Relaxed crystal structures

Li2GeN2 (P21/c), relaxed in r2SCAN+rVV10:
{"group": "P2_1/c", "cell": {"a": 5.477, "b": 6.59, "c": 5.495, "beta": 91.85}, "sites": [["Li", "4e", 0.0534, 0.1602, 0.2303], ["Li", "4e", 0.3138, 0.0984, 0.9078], ["Ge", "4e", 0.3496, 0.6382, 0.9254], ["N", "4e", 0.229, 0.6477, 0.6048], ["N", "4e", 0.3001, 0.1219, 0.5515]]}

LiGeN (R-3m), relaxed in r2SCAN+rVV10:
{"group": "R-3m", "cell": {"a": 3.084, "c": 27.497}, "sites": [["Ge", "6c", 0, 0, 0.097], ["N", "6c", 0, 0, 0.3893], ["Li", "6c", 0, 0, 0.6926]]}

LiAlGeN2 (P-3m1), relaxed in r2SCAN+rVV10:
{"group": "P-3m1", "cell": {"a": 3.069, "c": 14.342}, "sites": [["Li", "2d", "2/3", "1/3", 0.0467], ["N", "2d", "1/3", "2/3", 0.1108], ["Al", "2c", 0, 0, 0.169], ["N", "2c", 0, 0, 0.2949], ["Ge", "2d", "1/3", "2/3", 0.3662]]}

Li2Ge(CN2)2 (P-3m1), relaxed in r2SCAN+rVV10:
{"group": "P-3m1", "cell": {"a": 3.517, "c": 9.793}, "sites": [["Ge", "1a", 0, 0, 0], ["N", "2d", "1/3", "2/3", 0.1233], ["C", "2d", "1/3", "2/3", 0.2496], ["N", "2d", "1/3", "2/3", 0.3747], ["Li", "2d", "1/3", "2/3", 0.5808]]}

Li2GeC3Br4 (P-3m1), relaxed in r2SCAN+rVV10:
{"group": "P-3m1", "cell": {"a": 4.229, "c": 28.235}, "sites": [["C", "6g", 0.3335, 0, 0], ["Br", "2c", 0, 0, 0.1233], ["Li", "2d", "1/3", "2/3", 0.1402], ["Li", "2c", 0, 0, 0.2167], ["Br", "2d", "1/3", "2/3", 0.2321], ["Br", "2c", 0, 0, 0.3411], ["Ge", "2d", "2/3", "1/3", 0.3939], ["Br", "2d", "1/3", "2/3", 0.4464]]}

Li2GeC3Br4 (P3m1), relaxed in r2SCAN+rVV10:
{"group": "P3m1", "cell": {"a": 4.233, "c": 27.941}, "sites": [["C", "6e", 0.3333, 0, 0], ["Li", "1a", 0, 0, 0.1352], ["Br", "1b", "1/3", "2/3", 0.1254], ["Li", "1b", "1/3", "2/3", 0.2336], ["Br", "1c", "2/3", "1/3", 0.2343], ["Li", "1c", "2/3", "1/3", 0.3518], ["Br", "1b", "1/3", "2/3", 0.3403], ["Li", "1b", "1/3", "2/3", 0.4353], ["Br", "1c", "2/3", "1/3", 0.4476], ["Br", "1b", "1/3", "2/3", 0.5576], ["Ge", "1a", 0, 0, 0.6109], ["Br", "1c", "2/3", "1/3", 0.664], ["Br", "1b", "1/3", "2/3", 0.7715], ["Ge", "1a", 0, 0, 0.8246], ["Br", "1c", "2/3", "1/3", 0.878]]}

Li6Ge2C6Te5 (R-3m), relaxed in r2SCAN+rVV10:
{"group": "R-3m", "cell": {"a": 4.3, "c": 66.813}, "sites": [["C", "18f", 0.3331, 0, 0], ["Li", "6c", 0, 0, 0.0437], ["Te", "6c", 0, 0, 0.391], ["Li", "6c", 0, 0, 0.7399], ["Li", "6c", 0, 0, 0.4325], ["Te", "6c", 0, 0, 0.7827], ["Ge", "6c", 0, 0, 0.1416], ["Te", "3b", 0, 0, 0.5]]}

Li2GeC3I4 (P-3m1), relaxed in r2SCAN+rVV10:
{"group": "P-3m1", "cell": {"a": 4.286, "c": 31.949}, "sites": [["C", "6g", 0.3335, 0, 0], ["I", "2c", 0, 0, 0.1133], ["Li", "2d", "1/3", "2/3", 0.142], ["Li", "2c", 0, 0, 0.2009], ["I", "2d", "1/3", "2/3", 0.2296], ["I", "2c", 0, 0, 0.3387], ["Ge", "2d", "2/3", "1/3", 0.3925], ["I", "2d", "1/3", "2/3", 0.4463]]}

Li2GeF6 (P-31m), relaxed in r2SCAN+rVV10:
{"group": "P-31m", "cell": {"a": 5.052, "c": 4.469}, "sites": [["Ge", "1a", 0, 0, 0], ["Li", "2c", "1/3", "2/3", 0], ["F", "6k", 0.3016, 0, 0.2167]]}
